Relaxed structures from a DFT study of these cases:
- MoO2Cl2 adsorbed on a full inhibitor layer of butanethiol (bound by BuSH + OH* → C4H9S* + H2O; 3.1 per nm²), less one molecule per cell, on amorphous Ta2O5 with 4.7 OH per nm²
- the reaction [C4H9S]* + MoO2Cl2 → Cl* + [C4H9S]MoO2Cl at a full inhibitor layer of butanethiol (bound by BuSH + OH* → C4H9S* + H2O; 3.1 per nm²), less one molecule per cell, on amorphous Ta2O5 with 4.7 OH per nm²
- the reaction O-H* + MoO2Cl2 → O-MoO2Cl* + HCl at a full inhibitor layer of butanethiol (bound by BuSH + OH* → C4H9S* + H2O; 3.1 per nm²) on amorphous Ta2O5 with 4.7 OH per nm²
- the reaction O-H* + MoO2Cl2 → O-MoO2Cl* + HCl at a full inhibitor layer of butanethiol (bound by BuSH + OH* → C4H9S* + H2O; 3.1 per nm²), less one molecule per cell, on amorphous Ta2O5 with 4.7 OH per nm²
- the reaction [C4H9S]* + MoO2Cl2 → Cl* + [C4H9S]MoO2Cl at a full inhibitor layer of butanethiol (bound by BuSH + OH* → C4H9S* + H2O; 3.1 per nm²) on amorphous Ta2O5 with 4.7 OH per nm²
- MoO2Cl2 adsorbed on a full inhibitor layer of butanethiol (bound by BuSH + OH* → C4H9S* + H2O; 3.1 per nm²) on amorphous Ta2O5 with 4.7 OH per nm²

They can include metastable forms and reference structures, such as a clean host or a free molecule. Learned potentials proposed many of the starting structures, and made any amorphous part.

A slab (C12Cl2H36MoO65S3Ta24), relaxed in r2SCAN+rVV10 with the first 49 atoms held:
143
Lattice="11.1278 0 0 -0.443 11.4116 0 0 0 30" pbc="T T F"
H 3.724 9.519 6
H 2.882 7.387 6.176
O 2.842 9.295 6.318
O 2.924 6.495 6.567
H 0.595 9.244 6.573
H 1.854 0.684 7.546
O 0.745 9.534 7.479
H 6.773 5.905 7.679
O 9.882 7.999 7.74
O 7.698 6.181 7.752
O 4.599 10.291 7.785
O 2.536 0.328 8.125
O 4.84 5.154 8.054
Ta 2.679 9.712 8.248
Ta 3.183 6.081 8.387
O 7.596 0.341 8.471
O 9.711 10.951 8.577
H 5.228 4.593 8.747
O 1.61 5.16 8.701
O 10.525 2.332 8.774
O 10.202 5.142 8.752
Ta 9.133 6.652 8.841
O 3.209 7.957 8.753
Ta 5.841 0.005 9.033
O 1.934 2.64 8.963
Ta 10.502 9.309 9.037
O 4.866 1.625 9.154
Ta 9.224 1.087 9.33
Ta 0.371 3.85 9.551
O 7.918 2.576 9.663
O 1.227 9.525 9.707
Ta 3.028 1.444 9.814
O 8.508 8.423 9.819
O 3.427 10.754 9.916
O -0.254 7.551 10.129
O 3.652 5.793 10.381
O 8.093 5.995 10.474
O 5.946 4.169 10.618
O 5.814 10.594 10.649
Ta 7.89 4.029 10.814
O 9.86 3.814 10.904
O 9.649 0.663 11.041
O 5.704 8.032 10.97
O 10.435 9.963 11.014
O 1.763 1.004 11.234
O 3.557 2.826 11.165
O 1.224 3.877 11.188
Ta 7.494 7.897 11.373
O 2.809 8.551 11.393
Ta 4.321 4.608 11.554
Ta 0.806 8.426 11.565
Ta 4.362 9.526 11.57
Ta -0.229 11.398 12.24
O 1.303 6.817 12.494
O 7.647 9.425 12.464
O 3.765 11.179 12.524
O -0.048 2.035 12.578
O 8.003 3.524 12.592
Ta 1.942 2.729 12.702
O 10.197 8.073 12.72
O 0.989 9.98 12.733
O 2.909 4.629 12.925
O 5.388 5.487 12.894
Ta 10.023 3.597 12.996
O 9.929 5.436 13.013
O 7.691 6.857 13.039
O 4.851 8.967 13.292
O 3.573 2.307 13.641
O 9.624 11.061 13.634
O 1.634 0.874 13.769
O 0.79 3.954 13.833
O 7.332 0.314 14.109
Ta 3.488 0.407 14.082
Ta 1.753 5.815 14.096
Ta 9.654 7.027 14.117
Ta 8.032 10.25 14.129
Ta 6.498 5.896 14.34
O 2.978 7.23 14.572
O 9.419 3.155 14.774
O 0.138 6.586 14.921
O 8.736 8.581 15.05
Ta 4.167 8.567 15.089
O 3.094 10.121 15.05
O 8.348 5.696 15.19
O 4.92 0.917 15.344
O 6.329 4.258 15.309
O 5.643 7.173 15.277
O 6.152 9.766 15.443
H 2.009 2.682 15.688
Ta 8.082 3.8 15.933
Ta 6.597 0.45 15.974
H 9.429 0.186 16.236
S 2.663 4.951 16.186
H 6.502 9.263 16.238
Cl -0.047 9.967 16.243
O 8.257 10.964 16.181
O 7.454 2.082 16.443
C 1.955 3.312 16.576
H 0.896 3.445 16.816
H 2.48 0.616 17.036
Mo 9.15 8.916 17.206
H 4.848 6.321 17.384
O 9.816 7.395 17.414
O 7.454 8.653 17.36
H 3.774 2.659 17.512
S 3.953 8.556 17.508
C 2.698 2.647 17.722
O 5.674 11.229 17.668
C 2.236 1.21 17.929
H 5.229 10.395 17.931
H 1.143 1.175 18.009
S 8.812 4.442 18.061
C 4.791 7.063 18.179
H 9.13 2.045 18.408
H 5.804 7.358 18.454
H 2.551 3.226 18.641
H 6.705 2.576 18.955
C 8.825 2.874 19.047
H 4.788 4.509 19.014
H 3.955 0.584 19.089
H 3.01 6.251 19.056
C 2.864 0.555 19.151
Cl 9.522 10.02 19.175
H 2.116 10.923 19.239
C 4.035 6.485 19.36
C 7.49 2.598 19.716
H 7.653 0.453 19.772
H 9.618 3.043 19.777
C 4.732 5.218 19.848
H 2.566 1.076 20.064
H 5.768 5.456 20.115
H 3.972 7.22 20.171
H 7.251 3.425 20.393
C 7.487 1.272 20.479
H 2.99 4.33 20.784
H 6.482 1.123 20.885
C 4.027 4.569 21.03
H 9.534 1.213 21.225
H 4.52 3.642 21.33
C 8.511 1.198 21.605
H 4.013 5.237 21.895
H 8.396 0.275 22.174
H 8.398 2.036 22.299

A slab (C12H36O63S3Ta24), relaxed in r2SCAN+rVV10 with the first 49 atoms held:
138
Lattice="11.1278 0 0 -0.443 11.4116 0 0 0 30" pbc="T T F"
H 3.724 9.519 6
H 2.882 7.387 6.176
O 2.842 9.295 6.318
O 2.924 6.495 6.567
H 0.595 9.244 6.573
H 1.854 0.684 7.546
O 0.745 9.534 7.479
H 6.773 5.905 7.679
O 9.882 7.999 7.74
O 7.698 6.181 7.752
O 4.599 10.291 7.785
O 2.536 0.328 8.125
O 4.84 5.154 8.054
Ta 2.679 9.712 8.248
Ta 3.183 6.081 8.387
O 7.596 0.341 8.471
O 9.711 10.951 8.577
H 5.228 4.593 8.747
O 1.61 5.16 8.701
O 10.525 2.332 8.774
O 10.202 5.142 8.752
Ta 9.133 6.652 8.841
O 3.209 7.957 8.753
Ta 5.841 0.005 9.033
O 1.934 2.64 8.963
Ta 10.502 9.309 9.037
O 4.866 1.625 9.154
Ta 9.224 1.087 9.33
Ta 0.371 3.85 9.551
O 7.918 2.576 9.663
O 1.227 9.525 9.707
Ta 3.028 1.444 9.814
O 8.508 8.423 9.819
O 3.427 10.754 9.916
O -0.254 7.551 10.129
O 3.652 5.793 10.381
O 8.093 5.995 10.474
O 5.946 4.169 10.618
O 5.814 10.594 10.649
Ta 7.89 4.029 10.814
O 9.86 3.814 10.904
O 9.649 0.663 11.041
O 5.704 8.032 10.97
O 10.435 9.963 11.014
O 1.763 1.004 11.234
O 3.557 2.826 11.165
O 1.224 3.877 11.188
Ta 7.494 7.897 11.373
O 2.809 8.551 11.393
Ta 4.316 4.61 11.555
Ta 0.805 8.421 11.564
Ta 4.365 9.515 11.562
Ta -0.218 11.395 12.231
O 1.307 6.811 12.504
O 7.653 9.398 12.493
O 3.79 11.167 12.534
O -0.033 2.026 12.582
O 8.002 3.517 12.589
Ta 1.956 2.721 12.707
O 10.216 8.064 12.712
O 1.008 9.979 12.717
O 2.907 4.616 12.936
O 5.372 5.514 12.878
Ta 10.02 3.589 12.985
O 9.944 5.418 13.03
O 7.696 6.821 13.016
O 4.82 8.928 13.29
O 3.592 2.291 13.657
O 9.698 11.013 13.66
O 1.655 0.866 13.781
O 0.788 3.935 13.839
Ta 3.512 0.394 14.09
Ta 1.704 5.8 14.104
Ta 9.623 7.046 14.114
O 7.359 0.259 14.17
Ta 8.119 10.2 14.186
Ta 6.493 5.893 14.321
O 2.971 7.173 14.595
O 9.397 3.13 14.764
O 0.114 6.62 14.944
O 8.687 8.524 14.994
O 3.029 10.078 15.046
Ta 4.135 8.55 15.069
O 6.322 4.229 15.242
O 8.331 5.684 15.189
O 5.622 7.139 15.286
O 4.924 0.829 15.396
O 6.053 9.686 15.443
H 1.561 2.764 15.758
Ta 8.063 3.785 15.901
Ta 6.648 0.428 15.993
O 8.2 10.972 16.146
S 2.57 4.92 16.215
H 6.377 9.168 16.192
O 7.386 2.109 16.487
C 1.759 3.344 16.66
H 8.487 10.421 16.879
H 1.961 0.592 16.997
H 0.789 3.582 17.107
H 3.626 2.432 17.196
H 4.825 6.273 17.317
S 3.973 8.517 17.527
C 2.623 2.548 17.623
O 5.81 11.14 17.711
C 2.036 1.173 17.926
H 5.282 10.334 17.906
S 8.819 4.533 18.001
C 4.832 7.003 18.123
H 1.007 1.286 18.288
H 9.361 2.179 18.274
H 5.87 7.263 18.348
H 3.896 0.295 18.587
H 2.747 3.109 18.556
C 2.87 0.407 18.943
H 4.83 4.429 18.879
H 6.937 2.464 18.977
C 9.024 2.963 18.955
H 3.098 6.212 19.089
H 2.03 10.82 19.127
C 4.146 6.408 19.339
H 9.841 3.173 19.649
H 8.224 0.45 19.658
C 7.763 2.545 19.689
C 4.829 5.105 19.743
H 2.908 0.943 19.895
H 5.882 5.302 19.975
H 4.152 7.118 20.173
H 5.849 0.674 20.401
C 7.944 1.207 20.399
H 7.485 3.321 20.41
H 3.104 4.217 20.71
C 4.155 4.426 20.926
C 6.673 0.767 21.112
H 8.773 1.274 21.112
H 4.638 3.477 21.17
H 6.361 11.212 21.601
H 4.186 5.059 21.816
H 6.381 1.491 21.876

A slab (C12Cl2H36MoO65S3Ta24), relaxed in r2SCAN+rVV10 with the first 49 atoms held:
143
Lattice="11.1278 0 0 -0.443 11.4116 0 0 0 30" pbc="T T F"
H 3.724 9.519 6
H 2.882 7.387 6.176
O 2.842 9.295 6.318
O 2.924 6.495 6.567
H 0.595 9.244 6.573
H 1.854 0.684 7.546
O 0.745 9.534 7.479
H 6.773 5.905 7.679
O 9.882 7.999 7.74
O 7.698 6.181 7.752
O 4.599 10.291 7.785
O 2.536 0.328 8.125
O 4.84 5.154 8.054
Ta 2.679 9.712 8.248
Ta 3.183 6.081 8.387
O 7.596 0.341 8.471
O 9.711 10.951 8.577
H 5.228 4.593 8.747
O 1.61 5.16 8.701
O 10.525 2.332 8.774
O 10.202 5.142 8.752
Ta 9.133 6.652 8.841
O 3.209 7.957 8.753
Ta 5.841 0.005 9.033
O 1.934 2.64 8.963
Ta 10.502 9.309 9.037
O 4.866 1.625 9.154
Ta 9.224 1.087 9.33
Ta 0.371 3.85 9.551
O 7.918 2.576 9.663
O 1.227 9.525 9.707
Ta 3.028 1.444 9.814
O 8.508 8.423 9.819
O 3.427 10.754 9.916
O -0.254 7.551 10.129
O 3.652 5.793 10.381
O 8.093 5.995 10.474
O 5.946 4.169 10.618
O 5.814 10.594 10.649
Ta 7.89 4.029 10.814
O 9.86 3.814 10.904
O 9.649 0.663 11.041
O 5.704 8.032 10.97
O 10.435 9.963 11.014
O 1.763 1.004 11.234
O 3.557 2.826 11.165
O 1.224 3.877 11.188
Ta 7.494 7.897 11.373
O 2.809 8.551 11.393
Ta 4.321 4.613 11.556
Ta 0.811 8.414 11.56
Ta 4.367 9.52 11.57
Ta -0.21 11.39 12.23
O 1.297 6.79 12.472
O 7.655 9.4 12.484
O 3.812 11.188 12.518
O -0.044 2.021 12.595
O 7.998 3.427 12.55
Ta 1.944 2.728 12.702
O 10.205 8.038 12.712
O 0.992 9.964 12.726
O 2.895 4.62 12.923
O 5.352 5.543 12.886
Ta 9.985 3.566 12.995
O 9.813 5.393 13.09
O 7.661 6.834 13.06
O 4.815 8.927 13.297
O 3.602 2.321 13.636
O 9.694 11.037 13.661
O 1.676 0.87 13.76
O 0.757 3.95 13.821
Ta 3.54 0.428 14.075
Ta 1.723 5.804 14.088
Ta 9.613 7.051 14.127
O 7.333 0.247 14.196
Ta 8.12 10.218 14.179
Ta 6.474 5.916 14.34
O 2.932 7.208 14.59
O 9.298 3.157 14.766
O 0.122 6.589 14.897
O 6.46 4.104 14.989
O 8.684 8.549 14.964
O 3.023 10.104 14.972
Ta 4.115 8.569 15.09
O 4.936 0.845 15.41
O 8.248 5.816 15.418
O 5.505 7.05 15.36
O 5.998 9.653 15.502
H 2.157 2.602 15.582
Ta 6.64 0.401 16.034
Ta 8.024 3.767 15.99
S 2.643 4.878 16.17
H 6.368 9.135 16.242
O 8.166 10.924 16.163
C 1.954 3.212 16.46
O 7.411 2.086 16.572
H 0.87 3.292 16.554
H 8.429 10.322 16.869
H 2.296 0.515 16.968
O 7.274 7.951 17.511
S 3.656 8.791 17.489
H 3.646 2.518 17.587
Cl 9.775 4.395 17.613
Cl 10.37 7.581 17.622
C 2.554 2.539 17.68
H 4.434 6.523 17.691
O 5.743 11.144 17.74
C 2.022 1.119 17.845
H 0.926 1.142 17.861
H 5.15 10.375 17.91
S 6.657 4.861 17.976
Mo 8.294 6.705 18.039
C 4.152 7.292 18.407
H 2.322 3.122 18.578
H 2.141 6.603 18.643
H 6.247 2.055 18.898
H 5.029 7.544 19.008
C 2.553 0.444 19.1
H 3.643 0.382 19.071
H 1.726 10.841 19.205
H 3.723 4.789 19.256
C 3.01 6.799 19.279
H 8.082 3.686 19.526
C 7.028 3.964 19.538
C 6.138 2.75 19.733
O 8.242 6.751 19.713
H 5.087 3.053 19.766
H 2.273 1.012 19.992
C 3.398 5.517 20.007
H 2.718 7.574 19.996
H 1.384 4.745 20.186
H 6.878 4.705 20.325
H 5.739 0.098 20.475
H 4.262 5.706 20.655
C 2.251 4.939 20.824
H 7.569 1.744 20.984
C 6.515 2.039 21.033
C 5.651 0.814 21.294
H 2.531 3.999 21.304
H 4.598 1.089 21.384
H 1.935 5.633 21.606
H 6.43 2.742 21.869
H 5.947 0.313 22.217

A slab (C8ClH27O63S2Ta24), relaxed in r2SCAN+rVV10 with the first 49 atoms held:
125
Lattice="11.1278 0 0 -0.443 11.4116 0 0 0 30" pbc="T T F"
H 3.724 9.519 6
H 2.882 7.387 6.176
O 2.842 9.295 6.318
O 2.924 6.495 6.567
H 0.595 9.244 6.573
H 1.854 0.684 7.546
O 0.745 9.534 7.479
H 6.773 5.905 7.679
O 9.882 7.999 7.74
O 7.698 6.181 7.752
O 4.599 10.291 7.785
O 2.536 0.328 8.125
O 4.84 5.154 8.054
Ta 2.679 9.712 8.248
Ta 3.183 6.081 8.387
O 7.596 0.341 8.471
O 9.711 10.951 8.577
H 5.228 4.593 8.747
O 1.61 5.16 8.701
O 10.525 2.332 8.774
O 10.202 5.142 8.752
Ta 9.133 6.652 8.841
O 3.209 7.957 8.753
Ta 5.841 0.005 9.033
O 1.934 2.64 8.963
Ta 10.502 9.309 9.037
O 4.866 1.625 9.154
Ta 9.224 1.087 9.33
Ta 0.371 3.85 9.551
O 7.918 2.576 9.663
O 1.227 9.525 9.707
Ta 3.028 1.444 9.814
O 8.508 8.423 9.819
O 3.427 10.754 9.916
O -0.254 7.551 10.129
O 3.652 5.793 10.381
O 8.093 5.995 10.474
O 5.946 4.169 10.618
O 5.814 10.594 10.649
Ta 7.89 4.029 10.814
O 9.86 3.814 10.904
O 9.649 0.663 11.041
O 5.704 8.032 10.97
O 10.435 9.963 11.014
O 1.763 1.004 11.234
O 3.557 2.826 11.165
O 1.224 3.877 11.188
Ta 7.494 7.897 11.373
O 2.809 8.551 11.393
Ta 4.314 4.605 11.554
Ta 0.805 8.419 11.564
Ta 4.365 9.517 11.563
Ta -0.215 11.392 12.231
O 1.307 6.809 12.499
O 7.656 9.397 12.492
O 3.792 11.173 12.534
O -0.037 2.028 12.589
O 8.008 3.513 12.588
Ta 1.953 2.722 12.712
O 10.217 8.064 12.711
O 1.008 9.978 12.718
O 2.9 4.62 12.931
O 5.381 5.472 12.896
Ta 10.021 3.596 12.978
O 9.949 5.422 13.021
O 7.695 6.818 13.016
O 4.827 8.932 13.287
O 3.594 2.3 13.654
O 9.699 11.014 13.659
O 1.662 0.869 13.778
O 0.785 3.935 13.844
Ta 3.522 0.403 14.093
Ta 1.714 5.807 14.103
Ta 9.627 7.049 14.116
O 7.36 0.258 14.169
Ta 8.12 10.202 14.187
Ta 6.51 5.884 14.323
O 2.973 7.185 14.581
O 9.374 3.166 14.778
O 0.12 6.618 14.944
O 8.694 8.525 14.992
O 3.038 10.082 15.04
Ta 4.144 8.557 15.069
O 8.347 5.691 15.187
O 6.37 4.215 15.272
O 5.628 7.128 15.276
O 4.936 0.841 15.389
O 6.052 9.684 15.442
H 1.746 2.717 15.729
Ta 6.657 0.438 15.999
Ta 8.092 3.802 15.955
O 8.199 10.974 16.139
S 2.618 4.927 16.198
H 6.375 9.181 16.202
O 7.404 2.117 16.491
C 1.859 3.322 16.629
H 8.508 10.457 16.888
H 2.177 0.586 17.029
H 0.854 3.513 17.015
H 3.731 2.503 17.289
H 4.861 6.284 17.341
S 3.968 8.515 17.521
C 2.701 2.583 17.656
O 5.801 11.14 17.7
C 2.152 1.19 17.947
H 5.264 10.344 17.901
Cl 8.844 4.468 18.017
C 4.85 7.023 18.139
H 1.095 1.265 18.225
H 5.881 7.308 18.367
H 2.744 3.165 18.582
H 3.991 0.413 18.783
C 2.933 0.483 19.045
H 4.887 4.457 18.953
H 3.125 6.213 19.105
H 2.121 10.882 19.216
C 4.166 6.435 19.359
C 4.87 5.154 19.798
H 2.861 1.035 19.986
H 5.917 5.374 20.035
H 4.151 7.161 20.179
H 3.154 4.26 20.774
C 4.198 4.496 20.995
H 4.699 3.567 21.272
H 4.208 5.157 21.864
